Relaxed surfaces of Au (Fm-3m)

Miller indices refer to the conventional cell with roughly a = 4.1 Å. A slab's termination, or an adsorbate's site, needn't be the most stable one. Unless it was free, the lattice is the bulk crystal's, which may come from another functional.

A (100) slab (Au5), relaxed in r2SCAN:
5
Lattice="2.9162 0 0 0 2.9162 0 0 0 22.4682" pbc="T T F"
Au 0 0 7.145
Au 1.458 1.458 9.171
Au 0 0 11.234
Au 1.458 1.458 13.297
Au 0 0 15.323

A (100) slab with H added as an adsorbate (Au25H), relaxed in r2SCAN with the first 15 atoms held:
26
Lattice="2.9162 5.8324 0 -5.8324 2.9162 0 0 0 22.4682" pbc="T T F"
Au 0 0 5.895
Au -2.916 2.916 5.895
Au 0 2.916 5.895
Au -2.916 5.832 5.895
Au 0 5.832 5.895
Au -1.458 1.458 7.921
Au -4.374 4.374 7.921
Au -1.458 4.374 7.921
Au 1.458 4.374 7.921
Au -1.458 7.29 7.921
Au 0 0 9.984
Au -2.916 2.916 9.984
Au 0 2.916 9.984
Au -2.916 5.832 9.984
Au 0 5.832 9.984
Au -1.449 1.45 12.043
Au -4.383 4.382 12.043
Au -1.449 4.355 12.052
Au 1.458 4.374 12.077
Au -1.468 7.31 12.052
Au -2.916 2.916 14.057
Au -2.892 5.845 14.067
Au -0.024 5.82 14.067
Au 0.005 2.969 14.18
Au -2.922 8.696 14.18
H 0 1.458 15.082

A (100) slab with H added as an adsorbate (Au25H), relaxed in r2SCAN with the first 15 atoms held:
26
Lattice="2.9162 5.8324 0 -5.8324 2.9162 0 0 0 22.4682" pbc="T T F"
Au 0 0 5.895
Au -2.916 2.916 5.895
Au 0 2.916 5.895
Au -2.916 5.832 5.895
Au 0 5.832 5.895
Au -1.458 1.458 7.921
Au -4.374 4.374 7.921
Au -1.458 4.374 7.921
Au 1.458 4.374 7.921
Au -1.458 7.29 7.921
Au 0 0 9.984
Au -2.916 2.916 9.984
Au 0 2.916 9.984
Au -2.916 5.832 9.984
Au 0 5.832 9.984
Au -1.466 4.373 12.046
Au -1.439 1.426 12.075
Au -4.405 4.365 12.064
Au 1.484 4.396 12.066
Au -1.471 7.316 12.057
Au -2.891 2.908 14.072
Au 0.003 2.964 14.076
Au -2.938 5.802 14.074
Au -0.054 5.849 14.078
Au 2.887 5.844 14.264
H -5.68 2.852 15.838

A (100) slab with Cl added as an adsorbate (Au25Cl), relaxed in r2SCAN with the first 15 atoms held:
26
Lattice="2.9162 5.8324 0 -5.8324 2.9162 0 0 0 22.4682" pbc="T T F"
Au 0 0 5.895
Au -2.916 2.916 5.895
Au 0 2.916 5.895
Au -2.916 5.832 5.895
Au 0 5.832 5.895
Au -1.458 1.458 7.921
Au -4.374 4.374 7.921
Au -1.458 4.374 7.921
Au 1.458 4.374 7.921
Au -1.458 7.29 7.921
Au 0 0 9.984
Au -2.916 2.916 9.984
Au 0 2.916 9.984
Au -2.916 5.832 9.984
Au 0 5.832 9.984
Au -1.44 4.338 12.026
Au -1.476 7.327 12.026
Au -1.414 1.442 12.076
Au -4.419 4.391 12.076
Au 1.458 4.374 12.076
Au -2.916 2.916 14.041
Au -2.872 5.734 14.048
Au -0.045 5.931 14.048
Au 0.009 3.141 14.171
Au -2.925 8.524 14.171
Cl 0 1.458 15.999

A (100) slab with Cl added as an adsorbate (Au25Cl), relaxed in r2SCAN with the first 15 atoms held:
26
Lattice="2.9162 5.8324 0 -5.8324 2.9162 0 0 0 22.4682" pbc="T T F"
Au 0 0 5.895
Au -2.916 2.916 5.895
Au 0 2.916 5.895
Au -2.916 5.832 5.895
Au 0 5.832 5.895
Au -1.458 1.458 7.921
Au -4.374 4.374 7.921
Au -1.458 4.374 7.921
Au 1.458 4.374 7.921
Au -1.458 7.29 7.921
Au 0 0 9.984
Au -2.916 2.916 9.984
Au 0 2.916 9.984
Au -2.916 5.832 9.984
Au 0 5.832 9.984
Au -1.458 1.458 12.06
Au -4.388 4.363 12.056
Au -1.447 4.36 12.056
Au 1.447 4.388 12.056
Au -1.444 7.301 12.056
Au -2.958 3.005 14.097
Au 0.089 2.958 14.097
Au -2.916 5.832 14.089
Au -0.089 5.791 14.097
Au -2.874 8.659 14.097
Cl -1.458 1.458 15.861
